Relaxed point defects in ZnGaAlO4 (Imma)

Each is one defect in a periodic cell, named by the atoms that it adds and removes. Nearby atoms may have rearranged, and its site needn't be the most stable one. Unless it was free, the lattice is the bulk crystal's, which may come from another functional.

Cr in place of one Ga atom (Al12CrGa11O48Zn12, charge +3, atomic moments summing to 1.9 μB), relaxed in HSE06:
84
Lattice="5.7602 0 -8.2198 5.7602 0 8.2198 2.8801 -8.7524 4.1099" pbc="T T T"
Zn 5.763 -1.508 -5.119
O 7.312 -4.386 -4.255
O 4.192 -1.459 -3.961
O 7.326 -1.46 -3.96
Zn 5.751 -4.371 -3.07
O 8.64 -8.645 -2.23
O 8.637 -6.073 -2.188
Al 7.182 -7.302 -2.053
O 8.657 -2.734 -2.111
Al 4.32 -1.46 -2.051
Al 7.202 -1.464 -2.056
Al 10.059 -1.453 -2.067
O 2.867 -0.182 -2.126
O 8.651 -0.189 -2.124
O 5.776 -6.032 -2.004
O 5.757 -2.734 -1.979
O 5.757 -0.185 -1.976
Zn 8.632 -4.399 -1.056
O 7.101 -7.308 -0.166
O 10.178 -7.304 -0.167
O 4.429 -1.461 -0.145
O 7.089 -1.461 -0.147
O 1.278 -1.327 -0.106
O 10.24 -1.336 -0.108
Ga 5.766 -5.837 -0.005
Ga 11.514 -5.841 -0.003
Ga 11.514 -2.963 0.01
Ga 5.762 -2.925 -0.005
Cr 0.002 -0.004 0.003
Ga 5.759 0.001 -0.002
O 4.435 -4.383 0.144
O 7.083 -4.39 0.137
O 10.189 -4.374 0.135
Zn 8.643 -7.293 1.049
Zn 2.919 -1.46 1.081
Zn 8.601 -1.462 1.068
O 5.758 -5.654 1.979
O 11.52 -5.648 1.978
O 5.762 -3.101 1.972
O 11.515 -3.095 1.955
O 8.635 -5.651 2.134
Al 4.323 -4.372 2.056
Al 7.199 -4.376 2.053
Al 10.074 -4.382 2.051
O 2.878 -3.104 2.129
O 8.639 -3.099 2.127
O 2.882 -5.658 2.15
Zn 5.796 -7.29 3.039
Zn 11.483 -7.293 3.029
Zn 5.754 -1.459 3.057
O 4.208 -4.38 3.972
O 7.313 -4.362 3.97
O 9.962 -4.369 3.962
Ga 2.881 -5.794 4.096
Ga 8.636 -5.828 4.111
Ga 2.884 -2.913 4.112
Ga 8.631 -2.916 4.112
Ga 2.879 0 4.109
Ga 8.639 0.001 4.108
O 4.158 -7.415 4.218
O 13.122 -7.423 4.215
O 7.308 -7.291 4.254
O 9.968 -7.291 4.252
O 4.22 -1.449 4.273
O 7.296 -1.444 4.271
Zn 5.765 -4.354 5.163
O 8.64 -8.567 6.082
O 8.64 -6.018 6.085
O 8.62 -2.719 6.11
O 5.747 -8.562 6.23
O 11.531 -8.569 6.232
Al 4.34 -7.295 6.174
Al 7.196 -7.288 6.164
Al 10.077 -7.291 6.157
O 5.741 -6.017 6.22
Al 7.213 -1.446 6.156
O 5.761 -2.68 6.297
O 5.759 -0.112 6.335
Zn 8.646 -4.381 7.176
O 7.072 -7.293 8.067
O 10.205 -7.294 8.067
O 7.085 -4.367 8.361
Zn 8.635 -7.249 9.229
Al 7.199 -4.377 10.273

Cr in place of one Ga atom (Al12CrGa11O48Zn12, charge +2, atomic moments summing to 0.9 μB), loosely relaxed in HSE06:
84
Lattice="5.7602 0 -8.2198 5.7602 0 8.2198 2.8801 -8.7524 4.1099" pbc="T T T"
Zn 5.752 -1.505 -5.114
O 7.321 -4.392 -4.256
O 4.19 -1.453 -3.96
O 7.326 -1.459 -3.967
Zn 5.749 -4.37 -3.071
O 8.659 -8.626 -2.221
O 8.628 -6.072 -2.192
O 8.658 -2.735 -2.116
Al 4.318 -1.457 -2.051
Al 7.188 -1.462 -2.054
Al 10.057 -1.445 -2.059
O 2.861 -0.176 -2.119
O 8.643 -0.185 -2.129
Al 7.182 -7.305 -2.035
O 5.786 -6.035 -2.016
O 5.754 -2.732 -1.987
O 5.754 -0.184 -1.983
Zn 8.617 -4.397 -1.055
O 7.1 -7.306 -0.165
O 10.182 -7.301 -0.168
O 7.082 -1.46 -0.155
O 4.433 -1.458 -0.15
O 10.234 -1.372 -0.12
O 1.261 -1.281 -0.081
Ga 5.762 -8.749 -0.005
Ga 5.764 -5.832 -0.006
Ga 11.48 -2.967 0.006
Ga 5.762 -2.923 -0.008
Cr 0.012 -0.005 0.003
O 4.439 -4.383 0.143
O 7.082 -4.389 0.136
O 10.181 -4.386 0.135
Zn 8.639 -7.292 1.051
Zn 2.948 -1.454 1.084
Zn 8.6 -1.463 1.056
O 5.76 -5.652 1.982
O 11.524 -5.646 1.975
Al 4.338 -4.367 2.044
O 5.763 -3.098 1.974
O 11.517 -3.091 1.954
O 2.885 -5.656 2.144
O 8.636 -5.65 2.13
Al 1.442 -4.374 2.053
Al 7.2 -4.374 2.051
Al 10.062 -4.383 2.059
O 2.878 -3.099 2.128
O 8.64 -3.096 2.12
Zn 5.801 -7.283 3.047
Zn 11.468 -7.294 3.027
Zn 5.759 -1.455 3.05
O 4.219 -4.367 3.969
O 7.32 -4.358 3.966
O 9.96 -4.363 3.959
Ga 8.642 -8.748 4.106
Ga 2.911 -5.788 4.092
Ga 8.639 -5.825 4.112
Ga 2.886 -2.909 4.112
Ga 8.637 -2.913 4.109
O 13.149 -7.457 4.184
O 4.171 -7.375 4.232
O 7.318 -7.286 4.258
O 9.97 -7.288 4.25
O 4.218 -1.448 4.274
O 7.301 -1.44 4.261
Zn 5.783 -4.351 5.155
O 8.645 -8.563 6.085
O 8.647 -6.013 6.091
O 8.613 -2.71 6.117
Al 7.218 -1.438 6.127
O 5.759 -8.561 6.232
O 11.541 -8.568 6.22
Al 4.349 -7.294 6.167
Al 7.214 -7.284 6.158
Al 10.081 -7.29 6.151
O 5.747 -6.009 6.221
O 5.777 -2.675 6.297
O 5.747 -0.122 6.322
Zn 8.65 -4.375 7.174
O 7.078 -7.289 8.071
O 10.213 -7.293 8.06
Ga 5.761 -8.749 8.217
Ga 5.757 -5.843 8.214
O 7.077 -4.353 8.361
Zn 8.652 -7.248 9.221

Cr in place of one Ga atom (Al12CrGa11O48Zn12, charge +1, atomic moments summing to 1.8 μB), loosely relaxed in HSE06:
84
Lattice="5.7602 0 -8.2198 5.7602 0 8.2198 2.8801 -8.7524 4.1099" pbc="T T T"
Zn 5.756 -1.472 -5.133
O 7.31 -4.382 -4.257
O 4.196 -1.459 -3.96
O 7.322 -1.461 -3.963
Zn 5.748 -4.373 -3.067
O 8.64 -8.588 -2.168
O 8.639 -6.041 -2.165
O 8.652 -2.731 -2.118
Al 4.319 -1.457 -2.052
Al 7.197 -1.46 -2.053
O 2.873 -0.182 -2.126
O 8.646 -0.184 -2.128
Al 7.19 -7.303 -2.047
O 5.77 -6.029 -1.999
O 5.758 -2.733 -1.983
O 5.759 -0.185 -1.982
Zn 8.629 -4.387 -1.048
O 7.088 -7.3 -0.158
O 10.187 -7.296 -0.155
O 4.434 -1.461 -0.147
O 7.084 -1.46 -0.15
O 1.285 -1.373 -0.13
O 10.232 -1.373 -0.132
Ga 5.762 -5.835 -0.004
Ga 5.76 -2.922 -0.002
Ga 11.518 -2.947 0.001
Ga 5.758 0 -0.001
O 4.437 -4.383 0.149
O 7.082 -4.384 0.143
O 10.19 -4.372 0.14
Zn 8.635 -7.294 1.047
Zn 2.9 -1.46 1.053
Zn 8.618 -1.46 1.052
O 5.756 -5.655 1.986
O 11.522 -5.649 1.98
O 5.76 -3.103 1.982
O 11.52 -3.089 1.964
O 2.878 -5.663 2.142
O 8.638 -5.649 2.126
Al 4.326 -4.375 2.052
Al 7.198 -4.376 2.053
Al 10.072 -4.378 2.055
Al 12.959 -4.377 2.054
O 2.875 -3.104 2.127
O 8.641 -3.098 2.121
Zn 5.779 -7.293 3.055
Zn 11.498 -7.293 3.054
Zn 5.762 -1.458 3.061
O 4.207 -4.381 3.967
O 7.316 -4.369 3.964
O 9.96 -4.369 3.958
Ga 2.879 -5.806 4.106
Ga 8.638 -5.831 4.109
Ga 2.882 -2.916 4.112
Ga 8.636 -2.917 4.111
Ga 8.639 0 4.109
O 4.165 -7.38 4.24
O 13.113 -7.38 4.237
O 7.313 -7.291 4.257
O 9.964 -7.292 4.253
O 4.209 -1.456 4.262
O 7.309 -1.453 4.264
Zn 5.769 -4.365 5.155
O 8.639 -8.568 6.09
O 8.639 -6.02 6.09
O 8.627 -2.723 6.106
O 5.751 -8.57 6.235
O 11.525 -8.571 6.234
Al 4.325 -7.302 6.174
Al 7.201 -7.294 6.16
Al 10.078 -7.294 6.159
O 5.746 -6.021 6.226
Al 4.313 -1.451 6.153
Al 7.207 -1.448 6.153
O 5.759 -2.713 6.273
O 5.757 -0.164 6.274
Zn 8.65 -4.379 7.173
O 7.076 -7.291 8.07
O 10.202 -7.294 8.066
Ga 5.759 -8.751 8.218
Ga 5.756 -5.837 8.215
Cr 5.759 0 8.217
O 7.088 -4.371 8.364
Zn 8.643 -7.28 9.24

Cr in place of one Ga atom (Al12CrGa11O48Zn12, atomic moments summing to 2.7 μB), loosely relaxed in HSE06:
84
Lattice="5.7602 0 -8.2198 5.7602 0 8.2198 2.8801 -8.7524 4.1099" pbc="T T T"
Zn 5.759 -1.456 -5.154
O 7.317 -4.374 -4.26
Ga 8.639 -5.832 -4.11
O 4.203 -1.457 -3.966
O 7.316 -1.456 -3.965
Zn 5.759 -4.375 -3.074
O 8.638 -8.564 -2.137
Al 7.198 -7.293 -2.057
O 8.639 -6.017 -2.126
O 8.64 -2.735 -2.131
Al 4.316 -1.458 -2.058
Al 7.201 -1.458 -2.057
O 2.878 -0.181 -2.127
O 8.642 -0.182 -2.127
O 5.758 -6.016 -1.984
O 5.758 -2.731 -1.986
O 5.758 -0.184 -1.986
Zn 8.639 -4.374 -1.039
O 10.197 -7.294 -0.151
O 1.315 -1.459 -0.155
O 4.436 -1.458 -0.151
O 7.081 -1.458 -0.15
O 10.203 -1.459 -0.155
O 7.08 -7.294 -0.15
Ga 5.758 -5.836 -0.001
Ga 5.759 -2.916 -0.002
Ga 5.759 0 -0.001
O 4.438 -4.376 0.148
O 7.079 -4.377 0.147
O 10.199 -4.379 0.146
Zn 8.639 -7.293 1.036
Zn 2.875 -1.458 1.033
Zn 8.642 -1.459 1.033
O 5.758 -5.652 1.983
O 11.52 -5.653 1.984
O 5.759 -3.101 1.982
O 11.52 -3.1 1.981
O 2.878 -5.652 2.126
O 8.638 -5.651 2.125
Al 4.318 -4.376 2.055
Al 7.199 -4.376 2.053
Al 10.08 -4.377 2.052
O 2.877 -3.1 2.122
O 8.64 -3.101 2.124
Zn 5.755 -7.293 3.074
Zn 11.523 -7.294 3.074
Zn 5.759 -1.459 3.071
O 4.198 -4.373 3.961
O 7.319 -4.375 3.96
O 9.959 -4.377 3.959
Ga 8.639 -5.836 4.109
Ga 2.877 -2.915 4.106
Ga 8.64 -2.916 4.108
Ga 2.878 0 4.109
Ga 8.639 0 4.109
O 4.194 -7.294 4.261
O 7.316 -7.295 4.257
O 9.962 -7.294 4.258
O 13.083 -7.294 4.262
O 4.2 -1.458 4.258
O 7.317 -1.458 4.257
Zn 5.759 -4.378 5.145
O 8.64 -8.568 6.093
O 8.64 -6.022 6.093
O 8.64 -2.736 6.091
O 5.756 -8.57 6.234
O 11.52 -8.572 6.234
Al 4.318 -7.293 6.162
Al 7.197 -7.295 6.164
Al 10.082 -7.294 6.165
O 5.758 -6.018 6.238
O 5.759 -2.736 6.232
Al 4.319 -1.46 6.165
Al 7.2 -1.459 6.164
O 5.759 -0.189 6.243
Zn 8.639 -4.377 7.18
O 7.082 -7.297 8.072
O 10.195 -7.296 8.073
Ga 5.76 -5.838 8.22
Ga 5.759 -2.921 8.217
Cr 5.758 0 8.218
O 7.081 -4.378 8.367
Zn 8.638 -7.296 9.261
Al 7.199 -4.376 10.273

Cr in place of one Ga atom (Al12CrGa11O48Zn12, charge -1, atomic moments summing to 2.1 μB), relaxed in HSE06:
84
Lattice="5.7602 0 -8.2198 5.7602 0 8.2198 2.8801 -8.7524 4.1099" pbc="T T T"
Zn 5.759 -1.458 -5.15
O 7.317 -4.376 -4.261
Ga 8.639 -5.831 -4.11
O 4.201 -1.457 -3.963
O 7.318 -1.457 -3.963
Zn 5.757 -4.374 -3.074
O 8.639 -8.563 -2.132
Al 7.198 -7.293 -2.056
O 8.639 -6.022 -2.126
O 8.639 -2.734 -2.125
Al 4.318 -1.458 -2.057
Al 7.2 -1.458 -2.057
O 2.878 -0.185 -2.125
O 8.641 -0.186 -2.125
O 5.757 -6.02 -1.988
O 5.759 -2.73 -1.987
O 5.759 -0.187 -1.987
Zn 8.637 -4.378 -1.038
O 7.081 -7.296 -0.151
O 10.196 -7.295 -0.151
O 1.318 -1.46 -0.157
O 4.437 -1.459 -0.152
O 7.08 -1.459 -0.153
O 10.199 -1.46 -0.157
Ga 5.759 -5.837 -0.002
Ga 11.518 -5.836 -0.001
Ga 5.759 -2.919 -0.001
Ga 5.759 0 -0.002
O 4.438 -4.378 0.149
O 7.079 -4.379 0.149
O 10.198 -4.377 0.149
Zn 8.639 -7.292 1.038
Zn 2.878 -1.458 1.033
Zn 8.64 -1.458 1.033
O 5.758 -5.651 1.985
O 11.52 -5.65 1.986
O 5.759 -3.105 1.984
O 11.52 -3.102 1.983
O 2.877 -5.65 2.124
O 8.638 -5.648 2.123
Al 4.318 -4.377 2.053
Al 7.199 -4.376 2.054
Al 10.079 -4.376 2.054
O 2.877 -3.102 2.121
O 8.639 -3.101 2.122
Zn 5.758 -7.294 3.074
Zn 11.519 -7.294 3.074
Zn 5.759 -1.46 3.069
O 4.2 -4.375 3.958
O 7.318 -4.374 3.958
O 9.959 -4.374 3.958
Ga 8.639 -5.834 4.108
Ga 2.879 -2.916 4.108
Ga 8.639 -2.915 4.109
Ga 2.879 0 4.108
Ga 8.639 0 4.109
O 4.198 -7.292 4.264
O 7.317 -7.293 4.26
O 9.961 -7.293 4.259
O 13.079 -7.292 4.264
O 4.201 -1.457 4.258
O 7.317 -1.457 4.258
Zn 5.761 -4.374 5.145
O 8.639 -8.566 6.094
O 8.639 -6.022 6.094
O 8.641 -2.733 6.095
O 5.757 -8.567 6.232
O 11.52 -8.567 6.232
Al 4.319 -7.293 6.164
Al 7.198 -7.294 6.164
Al 10.079 -7.294 6.164
O 5.759 -6.018 6.232
O 5.759 -2.731 6.233
Al 4.319 -1.459 6.163
Al 7.2 -1.459 6.163
O 5.758 -0.19 6.239
Zn 8.641 -4.378 7.181
O 7.08 -7.295 8.07
O 10.197 -7.296 8.069
Ga 5.759 -2.921 8.217
Cr 5.758 0 8.218
O 7.08 -4.376 8.368
Zn 8.639 -7.295 9.257
Al 7.199 -4.376 10.273
